Relaxed structures from a DFT study of these cases:
- tetrakis(dimethylamido)hafnium adsorbed on Ru(0001), with a quarter layer of O in hcp hollows (2×2)
- the reaction Hf(NMe2)4 → Hf(NMe2)3* + NMe2* (Hf(NMe2)4 = tetrakis(dimethylamido)hafnium) on Ru(0001), with a quarter layer of O in hcp hollows (2×2)
- the reaction Hf(NMe2)4 → C8H23HfN4* + H* (by C-H scission, on the surface's metal atoms; Hf(NMe2)4 = tetrakis(dimethylamido)hafnium) on Ru(0001), with a quarter layer of O in hcp hollows (2×2)

They can include metastable forms and reference structures, such as a clean host or a free molecule. Learned potentials proposed many of the starting structures, and made any amorphous part.

A slab (C8H24HfN4O4Ru64), relaxed in r2SCAN+rVV10 with the first 32 atoms held:
105
Lattice="10.788 0 0 -5.394 9.3427 0 0 0 30" pbc="T T F"
Ru 0 1.557 6
Ru 2.697 1.557 6
Ru 5.394 1.557 6
Ru 8.091 1.557 6
Ru -1.348 3.893 6
Ru 1.348 3.893 6
Ru 4.045 3.893 6
Ru 6.743 3.893 6
Ru -2.697 6.228 6
Ru 0 6.228 6
Ru 2.697 6.228 6
Ru 5.394 6.228 6
Ru -4.045 8.564 6
Ru -1.348 8.564 6
Ru 1.348 8.564 6
Ru 4.045 8.564 6
Ru 1.348 0.779 8.126
Ru 4.045 0.779 8.126
Ru 6.743 0.779 8.126
Ru 9.44 0.779 8.126
Ru 0 3.114 8.126
Ru 2.697 3.114 8.126
Ru 5.394 3.114 8.126
Ru 8.091 3.114 8.126
Ru -1.348 5.45 8.126
Ru 1.348 5.45 8.126
Ru 4.045 5.45 8.126
Ru 6.743 5.45 8.126
Ru -2.697 7.786 8.126
Ru 0 7.786 8.126
Ru 2.697 7.786 8.126
Ru 5.394 7.786 8.126
Ru 5.391 1.555 10.228
Ru -2.699 6.237 10.221
Ru 2.69 6.235 10.218
Ru -1.381 8.576 10.242
Ru 1.378 8.577 10.241
Ru -0.005 1.548 10.256
Ru 2.687 1.527 10.255
Ru 8.098 1.528 10.257
Ru -1.338 3.916 10.26
Ru 1.331 3.913 10.258
Ru 4.07 3.915 10.273
Ru 6.714 3.915 10.276
Ru -0.004 6.191 10.259
Ru 5.391 6.216 10.282
Ru -4.043 8.591 10.279
Ru 4.041 8.588 10.279
Ru -0.002 7.775 12.237
Ru 4.011 0.717 12.309
Ru 6.782 0.714 12.311
Ru 2.696 3.115 12.273
Ru 8.087 3.112 12.275
Ru -0.006 3.239 12.316
Ru 5.395 7.829 12.303
Ru -2.68 7.855 12.338
Ru 2.672 7.851 12.334
Ru 5.394 3.23 12.353
Ru -1.274 5.409 12.367
Ru 1.259 5.404 12.361
Ru 4.126 5.417 12.361
Ru 6.655 5.421 12.372
Ru 1.512 0.722 12.595
Ru 9.282 0.712 12.598
O 5.402 1.577 13.489
O -2.703 6.227 13.516
O 2.679 6.216 13.503
O 0.001 1.74 13.6
H 2.006 3.026 14.507
H 8.865 2.957 14.623
N 8.708 0.837 14.739
N 2.139 0.909 14.738
H 7.183 2.326 14.683
H 3.678 2.382 14.687
H 4.097 0.078 14.902
H 4.297 6.729 14.938
H 6.765 0.006 15.037
C 8.208 2.183 15.048
C 2.635 2.266 15.003
H 2.704 8.185 15.122
H -2.628 8.272 15.15
Hf 0.039 0.505 15.338
C -2.302 9.299 15.323
C 2.41 9.207 15.364
H 5.782 5.974 15.521
H 0.195 3.494 15.753
C 4.972 6.67 15.789
H 8.193 2.35 16.134
H 2.594 2.496 16.077
N 5.49 7.974 16.138
H 3.172 0.131 16.405
H 2.438 9.331 16.457
H 4.417 6.228 16.632
C 0.025 3.203 16.793
N -0.073 1.76 16.938
H -0.9 3.698 17.121
H -3.578 7.184 17.093
C -4.422 7.859 17.295
H 0.846 3.617 17.396
H -4.005 8.828 17.589
H 5.821 7.461 18.163
C -0.442 1.409 18.295
H 10.18 0.336 18.394
H 9.418 1.918 18.593
H 0.333 1.705 19.018

A slab (C8H24HfN4O4Ru64), relaxed in r2SCAN+rVV10 with the first 32 atoms held:
105
Lattice="10.788 0 0 -5.394 9.3427 0 0 0 30" pbc="T T F"
Ru 0 1.557 6
Ru 2.697 1.557 6
Ru 5.394 1.557 6
Ru 8.091 1.557 6
Ru -1.348 3.893 6
Ru 1.348 3.893 6
Ru 4.045 3.893 6
Ru 6.743 3.893 6
Ru -2.697 6.228 6
Ru 0 6.228 6
Ru 2.697 6.228 6
Ru 5.394 6.228 6
Ru -4.045 8.564 6
Ru -1.348 8.564 6
Ru 1.348 8.564 6
Ru 4.045 8.564 6
Ru 1.348 0.779 8.126
Ru 4.045 0.779 8.126
Ru 6.743 0.779 8.126
Ru 9.44 0.779 8.126
Ru 0 3.114 8.126
Ru 2.697 3.114 8.126
Ru 5.394 3.114 8.126
Ru 8.091 3.114 8.126
Ru -1.348 5.45 8.126
Ru 1.348 5.45 8.126
Ru 4.045 5.45 8.126
Ru 6.743 5.45 8.126
Ru -2.697 7.786 8.126
Ru 0 7.786 8.126
Ru 2.697 7.786 8.126
Ru 5.394 7.786 8.126
Ru -0.005 1.561 10.217
Ru 5.39 1.562 10.211
Ru -2.701 6.219 10.199
Ru 2.691 6.236 10.224
Ru 2.689 1.536 10.271
Ru 8.089 1.53 10.277
Ru -1.33 3.901 10.264
Ru 1.322 3.908 10.274
Ru 4.066 3.908 10.271
Ru 6.721 3.899 10.259
Ru -0.002 6.228 10.273
Ru 5.39 6.226 10.269
Ru -4.051 8.584 10.264
Ru -1.349 8.582 10.26
Ru 1.351 8.566 10.299
Ru 4.038 8.567 10.3
Ru 3.966 0.754 12.34
Ru 2.693 3.119 12.275
Ru 8.088 3.12 12.27
Ru 5.396 3.226 12.346
Ru -1.302 5.407 12.344
Ru 4.118 5.398 12.347
Ru 6.69 5.406 12.335
Ru -2.703 7.849 12.266
Ru 1.427 0.748 12.365
Ru 6.826 0.743 12.362
Ru 9.359 0.747 12.365
Ru -0.007 3.225 12.357
Ru 1.266 5.402 12.351
Ru -0.064 7.784 12.433
Ru 5.437 7.76 12.427
Ru 2.691 7.883 12.373
O 0.013 1.6 13.486
O 5.395 1.604 13.469
O 2.69 6.231 13.474
O -2.708 6.274 13.618
N 5.715 7.581 14.657
N -0.46 7.68 14.653
H -0.527 5.546 14.788
H 5.893 5.453 14.782
H 3.618 1.714 14.853
H 4.253 6.069 15.037
H 1.085 6.253 15.017
H 3.795 8.414 15.033
H 10.53 0.234 15.108
H 5.352 0.367 15.148
Hf -2.787 7.867 15.102
C 5.314 6.272 15.213
C 0.016 6.397 15.208
H 1.346 8.623 15.285
C 4.842 8.555 15.334
C 0.259 8.707 15.429
H 2.121 2.382 15.523
H 7.858 4.794 15.54
C 2.964 1.7 15.723
N 2.496 0.361 16.018
H 5.484 6.268 16.298
H -0.133 6.382 16.294
H 4.88 8.405 16.42
H 0.057 8.568 16.502
H 3.529 2.115 16.571
C -2.729 5.115 16.563
N -2.648 6.562 16.661
H -1.784 4.649 16.878
H 0.833 1.094 17.106
C 1.689 0.416 17.23
H 7.266 4.713 17.21
H -4.099 8.777 17.503
C -2.246 6.937 18.005
H 2.283 0.784 18.08
H -2.045 8.006 18.079
H -1.326 6.408 18.296
H -3.013 6.677 18.749

A slab (C8H24HfN4O4Ru64), relaxed in r2SCAN+rVV10 with the first 32 atoms held:
105
Lattice="10.788 0 0 -5.394 9.3427 0 0 0 30" pbc="T T F"
Ru 0 1.557 6
Ru 2.697 1.557 6
Ru 5.394 1.557 6
Ru 8.091 1.557 6
Ru -1.348 3.893 6
Ru 1.348 3.893 6
Ru 4.045 3.893 6
Ru 6.743 3.893 6
Ru -2.697 6.228 6
Ru 0 6.228 6
Ru 2.697 6.228 6
Ru 5.394 6.228 6
Ru -4.045 8.564 6
Ru -1.348 8.564 6
Ru 1.348 8.564 6
Ru 4.045 8.564 6
Ru 1.348 0.779 8.126
Ru 4.045 0.779 8.126
Ru 6.743 0.779 8.126
Ru 9.44 0.779 8.126
Ru 0 3.114 8.126
Ru 2.697 3.114 8.126
Ru 5.394 3.114 8.126
Ru 8.091 3.114 8.126
Ru -1.348 5.45 8.126
Ru 1.348 5.45 8.126
Ru 4.045 5.45 8.126
Ru 6.743 5.45 8.126
Ru -2.697 7.786 8.126
Ru 0 7.786 8.126
Ru 2.697 7.786 8.126
Ru 5.394 7.786 8.126
Ru 8.09 1.54 10.248
Ru 0.001 1.565 10.208
Ru 5.382 1.569 10.228
Ru -2.706 6.231 10.216
Ru 2.7 6.224 10.223
Ru 1.374 8.567 10.243
Ru 2.7 1.552 10.296
Ru -1.325 3.91 10.279
Ru 1.349 3.898 10.31
Ru 4.057 3.878 10.314
Ru 6.706 3.903 10.268
Ru -0.002 6.199 10.273
Ru 5.383 6.197 10.258
Ru -4.026 8.58 10.265
Ru -1.38 8.576 10.253
Ru 4.018 8.579 10.256
Ru 3.952 0.712 12.343
Ru 6.829 0.72 12.297
Ru 9.337 0.731 12.329
Ru 8.091 3.12 12.272
Ru 6.684 5.458 12.321
Ru -0.012 7.8 12.275
Ru 5.384 7.793 12.253
Ru 2.702 7.889 12.342
Ru 1.405 0.719 12.352
Ru -0.015 3.219 12.354
Ru -1.267 5.408 12.36
Ru 1.273 5.419 12.366
Ru 4.123 5.436 12.352
Ru -2.709 7.883 12.36
Ru 2.675 3.09 12.483
Ru 5.447 3.261 12.578
O -0.066 1.549 13.446
O -2.676 6.244 13.512
O 2.708 6.281 13.491
O 5.432 1.405 13.558
H -0.276 7.848 14.233
H 8.026 3.75 14.544
N 5.902 3.57 14.743
H 7.417 2.079 14.78
N 2.455 2.982 14.851
H 6.413 5.628 14.94
H 1.003 8.949 14.89
H 1.813 0.948 15.048
H 1.018 4.524 15.021
C 7.261 3.124 15.057
H 4.699 5.264 15.146
Hf 4.364 2.093 15.247
H 2.678 5.064 15.231
C 0.071 8.459 15.166
C 5.707 4.893 15.342
H 0.565 2.134 15.376
C 1.996 4.246 15.439
C 1.63 1.931 15.492
N 4.466 0.003 15.627
H -2.602 8.042 15.692
H 0.289 7.65 15.877
H 7.462 3.226 16.133
H 5.868 4.833 16.425
C -1.958 8.631 16.364
H 1.872 4.136 16.523
H 1.854 1.901 16.568
H -2.586 9.32 16.927
H -1.51 7.933 17.084
N 4.583 2.412 17.28
H 3.787 4.374 17.324
H 5.53 0.587 17.728
C 4.192 3.615 17.991
C 5.23 1.512 18.219
H 5.044 4.066 18.525
H 6.124 1.975 18.664
H 3.426 3.396 18.751
H 4.557 1.259 19.054

A slab (C8H24HfN4O4Ru64), relaxed in r2SCAN+rVV10 with the first 32 atoms held:
105
Lattice="10.788 0 0 -5.394 9.3427 0 0 0 30" pbc="T T F"
Ru 0 1.557 6
Ru 2.697 1.557 6
Ru 5.394 1.557 6
Ru 8.091 1.557 6
Ru -1.348 3.893 6
Ru 1.348 3.893 6
Ru 4.045 3.893 6
Ru 6.743 3.893 6
Ru -2.697 6.228 6
Ru 0 6.228 6
Ru 2.697 6.228 6
Ru 5.394 6.228 6
Ru -4.045 8.564 6
Ru -1.348 8.564 6
Ru 1.348 8.564 6
Ru 4.045 8.564 6
Ru 1.348 0.779 8.126
Ru 4.045 0.779 8.126
Ru 6.743 0.779 8.126
Ru 9.44 0.779 8.126
Ru 0 3.114 8.126
Ru 2.697 3.114 8.126
Ru 5.394 3.114 8.126
Ru 8.091 3.114 8.126
Ru -1.348 5.45 8.126
Ru 1.348 5.45 8.126
Ru 4.045 5.45 8.126
Ru 6.743 5.45 8.126
Ru -2.697 7.786 8.126
Ru 0 7.786 8.126
Ru 2.697 7.786 8.126
Ru 5.394 7.786 8.126
Ru -0.006 1.56 10.218
Ru 5.39 1.56 10.222
Ru -2.701 6.232 10.217
Ru 2.692 6.231 10.218
Ru 2.694 1.528 10.27
Ru 8.085 1.523 10.272
Ru -1.327 3.909 10.279
Ru 1.32 3.909 10.276
Ru 4.074 3.912 10.265
Ru 6.714 3.907 10.272
Ru -0.004 6.2 10.278
Ru 5.392 6.204 10.28
Ru -4.026 8.582 10.281
Ru -1.381 8.586 10.269
Ru 1.371 8.584 10.272
Ru 4.02 8.578 10.281
Ru 2.696 3.111 12.282
Ru 8.082 3.116 12.287
Ru -0.001 7.789 12.284
Ru 5.392 7.787 12.278
Ru 1.419 0.728 12.373
Ru 3.969 0.738 12.364
Ru 6.812 0.739 12.37
Ru 9.357 0.73 12.367
Ru -0.006 3.206 12.363
Ru 5.39 3.2 12.362
Ru -1.271 5.407 12.361
Ru 1.269 5.402 12.36
Ru 4.126 5.409 12.361
Ru 6.658 5.413 12.372
Ru -2.704 7.883 12.365
Ru 2.703 7.877 12.37
O -0.015 1.559 13.508
O -2.689 6.243 13.504
O 2.699 6.216 13.505
O 5.38 1.561 13.63
H 2.416 2.852 14.121
H 0.41 7.574 14.12
H 8.025 3.511 14.164
H 3.629 3.937 14.962
H -1.051 8.169 15.044
H 6.306 5.157 15.107
H 2.745 8.435 15.116
H 8.334 2.028 15.166
C 7.995 3.064 15.243
C 2.891 3.158 15.158
C 0.007 7.923 15.161
H 1.9 0.617 15.373
H 2.007 3.599 15.642
H -2.017 3.67 15.733
H 0.103 6.977 15.718
N 0.774 8.977 15.675
N 3.408 2.037 15.813
N 6.713 3.202 15.801
Hf 5.439 1.563 15.887
C 6.343 4.579 16.046
C 2.132 8.621 16.015
C 2.395 1.092 16.236
H 5.355 4.642 16.507
H 7.998 0.085 16.584
H 2.17 7.711 16.631
H 7.062 5.076 16.712
H 1.614 1.585 16.832
H 2.847 0.309 16.851
N 5.365 1.265 17.927
H 4.816 3.291 18.126
H 0.388 8.57 18.143
C 5.005 2.407 18.741
C 5.543 0.096 18.754
H 4.087 2.218 19.32
H -0.761 9.211 19.332
H 6.353 0.234 19.488
H 5.798 2.67 19.457

A slab (C8H24HfN4O4Ru64), relaxed in r2SCAN+rVV10 with the first 32 atoms held:
105
Lattice="10.788 0 0 -5.394 9.3427 0 0 0 30" pbc="T T F"
Ru 0 1.557 6
Ru 2.697 1.557 6
Ru 5.394 1.557 6
Ru 8.091 1.557 6
Ru -1.348 3.893 6
Ru 1.348 3.893 6
Ru 4.045 3.893 6
Ru 6.743 3.893 6
Ru -2.697 6.228 6
Ru 0 6.228 6
Ru 2.697 6.228 6
Ru 5.394 6.228 6
Ru -4.045 8.564 6
Ru -1.348 8.564 6
Ru 1.348 8.564 6
Ru 4.045 8.564 6
Ru 1.348 0.779 8.126
Ru 4.045 0.779 8.126
Ru 6.743 0.779 8.126
Ru 9.44 0.779 8.126
Ru 0 3.114 8.126
Ru 2.697 3.114 8.126
Ru 5.394 3.114 8.126
Ru 8.091 3.114 8.126
Ru -1.348 5.45 8.126
Ru 1.348 5.45 8.126
Ru 4.045 5.45 8.126
Ru 6.743 5.45 8.126
Ru -2.697 7.786 8.126
Ru 0 7.786 8.126
Ru 2.697 7.786 8.126
Ru 5.394 7.786 8.126
Ru 5.385 1.555 10.221
Ru -2.697 6.233 10.228
Ru 0.003 6.197 10.242
Ru 2.687 6.231 10.218
Ru -1.376 8.587 10.242
Ru 2.675 1.541 10.28
Ru 8.077 1.538 10.26
Ru 0.005 1.565 10.255
Ru -1.32 3.902 10.257
Ru 1.326 3.886 10.279
Ru 4.055 3.901 10.282
Ru 6.71 3.906 10.276
Ru 5.386 6.196 10.274
Ru -4.026 8.588 10.255
Ru 1.378 8.587 10.259
Ru 4.019 8.569 10.258
Ru 0.008 7.794 12.237
Ru 3.994 0.73 12.339
Ru 9.328 0.721 12.315
Ru 2.658 3.092 12.304
Ru 8.09 3.12 12.275
Ru -1.273 5.448 12.311
Ru 1.279 5.439 12.333
Ru -2.661 7.847 12.309
Ru 5.392 7.785 12.275
Ru 6.815 0.735 12.367
Ru 5.375 3.204 12.371
Ru 4.114 5.396 12.362
Ru 6.642 5.392 12.353
Ru 2.691 7.886 12.361
Ru 1.48 0.665 12.596
Ru -0.021 3.285 12.597
O 5.392 1.563 13.516
O -2.711 6.212 13.488
O 2.698 6.251 13.503
O -0.158 1.465 13.601
H 5.119 8.425 14.493
H 8.61 2.526 14.612
N 1.624 0.024 14.738
N -0.419 3.718 14.739
H -2.469 4.299 14.687
H 6.511 7.297 14.686
H 3.054 4.595 14.937
H -2.074 8.081 14.904
C -1.835 3.478 15.045
H -0.668 5.816 15.036
C -4.699 8.259 14.998
H 1.004 5.241 15.129
H 3.652 0.464 15.155
Hf 0.93 2.048 15.336
C -2.471 9.013 15.326
C -0.029 4.986 15.366
H 4.457 3.693 15.515
H 9.207 0.414 15.772
C 3.448 4.04 15.787
N 2.584 2.934 16.134
H 8.8 3.398 16.13
H 5.858 8.182 16.069
H -2.584 8.854 16.407
H -0.128 4.901 16.459
H 3.551 4.741 16.63
C 9.379 0.716 16.808
N -0.207 1.522 16.941
H 8.49 1.275 17.136
H 4.134 1.836 17.076
C 3.129 2.23 17.286
H 4.038 9.147 17.42
H 2.499 1.386 17.583
H 3.209 2.901 18.154
C -0.08 2.031 18.292
H 0.767 2.712 18.379
H -0.984 2.585 18.588
H 0.054 1.22 19.024

A slab (C8H24HfN4O4Ru64), relaxed in r2SCAN+rVV10 with the first 32 atoms held:
105
Lattice="10.788 0 0 -5.394 9.3427 0 0 0 30" pbc="T T F"
Ru 0 1.557 6
Ru 2.697 1.557 6
Ru 5.394 1.557 6
Ru 8.091 1.557 6
Ru -1.348 3.893 6
Ru 1.348 3.893 6
Ru 4.045 3.893 6
Ru 6.743 3.893 6
Ru -2.697 6.228 6
Ru 0 6.228 6
Ru 2.697 6.228 6
Ru 5.394 6.228 6
Ru -4.045 8.564 6
Ru -1.348 8.564 6
Ru 1.348 8.564 6
Ru 4.045 8.564 6
Ru 1.348 0.779 8.126
Ru 4.045 0.779 8.126
Ru 6.743 0.779 8.126
Ru 9.44 0.779 8.126
Ru 0 3.114 8.126
Ru 2.697 3.114 8.126
Ru 5.394 3.114 8.126
Ru 8.091 3.114 8.126
Ru -1.348 5.45 8.126
Ru 1.348 5.45 8.126
Ru 4.045 5.45 8.126
Ru 6.743 5.45 8.126
Ru -2.697 7.786 8.126
Ru 0 7.786 8.126
Ru 2.697 7.786 8.126
Ru 5.394 7.786 8.126
Ru -0.003 1.561 10.218
Ru 5.39 1.559 10.208
Ru -2.7 6.228 10.217
Ru 2.695 6.228 10.207
Ru 8.09 1.532 10.278
Ru 2.692 1.554 10.287
Ru -1.324 3.91 10.279
Ru 1.337 3.898 10.288
Ru 4.063 3.903 10.29
Ru 6.717 3.909 10.281
Ru -0.007 6.204 10.271
Ru 5.39 6.201 10.266
Ru -4.021 8.583 10.272
Ru -1.376 8.575 10.269
Ru 1.37 8.58 10.268
Ru 4.015 8.58 10.264
Ru 3.966 0.723 12.342
Ru 8.086 3.118 12.301
Ru -0.001 7.788 12.267
Ru 5.395 7.791 12.286
Ru 1.422 0.736 12.355
Ru 6.824 0.717 12.353
Ru 9.358 0.732 12.354
Ru 2.705 3.139 12.42
Ru -0.009 3.198 12.365
Ru 5.403 3.196 12.361
Ru -1.257 5.411 12.36
Ru 1.273 5.424 12.355
Ru 4.115 5.415 12.356
Ru 6.663 5.413 12.373
Ru -2.685 7.878 12.356
Ru 2.682 7.867 12.356
O -0.014 1.54 13.506
O 5.398 1.519 13.473
O -2.674 6.238 13.503
O 2.714 6.235 13.546
H 5.849 7.921 14.127
H 7.964 2.816 14.316
H 4.101 7.571 14.632
N 2.783 3.267 14.654
H 3.742 1.383 14.938
H 7.769 4.503 14.945
H 1.472 4.926 14.95
H 0.674 3.34 14.962
C 5.134 7.529 14.967
H 1.981 1.344 15.1
C 7.654 3.457 15.22
C 2.879 1.942 15.298
C 1.582 3.884 15.25
Hf 4.709 4.332 15.259
N 5.52 6.257 15.439
H 6.7 1.047 15.494
N 6.332 3.121 15.636
H 5.288 8.331 15.703
H -3.256 6.719 15.922
H 8.416 3.191 15.968
C 6.304 1.785 16.204
H 1.664 3.846 16.343
H 2.959 2.068 16.39
C 6.612 6.356 16.402
H 5.29 1.48 16.461
H 2.932 6.183 16.543
H 6.824 5.386 16.854
H 6.916 1.742 17.116
N 3.994 4.469 17.175
H 6.349 7.048 17.214
C 3.223 5.663 17.462
H 2.295 5.427 18.004
H 3.794 6.376 18.076
H 4.933 2.88 18.173
C 4.311 3.749 18.384
H 3.402 3.397 18.898
H 4.856 4.384 19.101

A slab (C8H24HfN4O4Ru64), relaxed in r2SCAN+rVV10 with the first 32 atoms held:
105
Lattice="10.788 0 0 -5.394 9.3427 0 0 0 30" pbc="T T F"
Ru 0 1.557 6
Ru 2.697 1.557 6
Ru 5.394 1.557 6
Ru 8.091 1.557 6
Ru -1.348 3.893 6
Ru 1.348 3.893 6
Ru 4.045 3.893 6
Ru 6.743 3.893 6
Ru -2.697 6.228 6
Ru 0 6.228 6
Ru 2.697 6.228 6
Ru 5.394 6.228 6
Ru -4.045 8.564 6
Ru -1.348 8.564 6
Ru 1.348 8.564 6
Ru 4.045 8.564 6
Ru 1.348 0.779 8.126
Ru 4.045 0.779 8.126
Ru 6.743 0.779 8.126
Ru 9.44 0.779 8.126
Ru 0 3.114 8.126
Ru 2.697 3.114 8.126
Ru 5.394 3.114 8.126
Ru 8.091 3.114 8.126
Ru -1.348 5.45 8.126
Ru 1.348 5.45 8.126
Ru 4.045 5.45 8.126
Ru 6.743 5.45 8.126
Ru -2.697 7.786 8.126
Ru 0 7.786 8.126
Ru 2.697 7.786 8.126
Ru 5.394 7.786 8.126
Ru -0.002 1.56 10.222
Ru 5.388 1.554 10.212
Ru -2.702 6.229 10.209
Ru 2.687 6.236 10.214
Ru -4.042 8.571 10.238
Ru 2.693 1.531 10.271
Ru 8.086 1.534 10.272
Ru -1.328 3.907 10.262
Ru 1.321 3.907 10.272
Ru 4.062 3.897 10.26
Ru 6.716 3.894 10.251
Ru -0.01 6.223 10.289
Ru 5.387 6.23 10.257
Ru -1.367 8.563 10.294
Ru 1.349 8.57 10.301
Ru 4.04 8.565 10.281
Ru 2.691 3.109 12.268
Ru 8.088 3.127 12.264
Ru 5.392 3.217 12.346
Ru 4.127 5.383 12.319
Ru 6.676 5.396 12.319
Ru -2.716 7.856 12.339
Ru 3.964 0.75 12.361
Ru 1.422 0.75 12.35
Ru 6.823 0.752 12.359
Ru 9.357 0.761 12.354
Ru -0.005 3.223 12.36
Ru -1.298 5.406 12.362
Ru 1.266 5.394 12.352
Ru 2.694 7.888 12.352
Ru 0.005 7.78 12.475
Ru 5.388 7.775 12.471
O 2.73 6.206 13.429
O 0.023 1.599 13.485
O 5.38 1.604 13.483
O -2.757 6.215 13.631
N 5.195 7.663 14.42
H 5.729 5.626 14.663
H 9.422 0.052 14.765
N 0.18 7.719 14.845
H 3.467 1.187 15.024
H 0.579 5.628 14.996
Hf -1.928 7.503 15.037
H 7.858 4.409 15.107
H 5.568 0.472 15.23
C 5.314 6.462 15.227
H 1.774 9.08 15.178
H 1.963 6.679 15.336
C 4.775 8.77 15.264
H 0.231 0.073 15.5
C 0.884 6.572 15.453
C 0.733 8.922 15.489
H 4.324 6.157 15.596
H 1.981 1.581 15.881
C 2.939 1.044 15.971
C -2.529 4.554 16.111
H 5.957 6.647 16.099
H -1.697 3.846 16.245
H 4.34 8.396 16.198
N -2.095 5.921 16.309
N -2.656 8.977 16.265
H 0.664 6.53 16.525
H 0.722 8.796 16.58
H 3.528 1.538 16.759
H 7.476 4.277 16.834
H 1.101 0.073 17.531
C -3.36 8.834 17.524
C -1.578 6.093 17.655
H -3.615 7.792 17.717
H -1.206 7.11 17.813
H -0.752 5.396 17.86
H -2.355 5.906 18.411
H -2.753 9.199 18.367
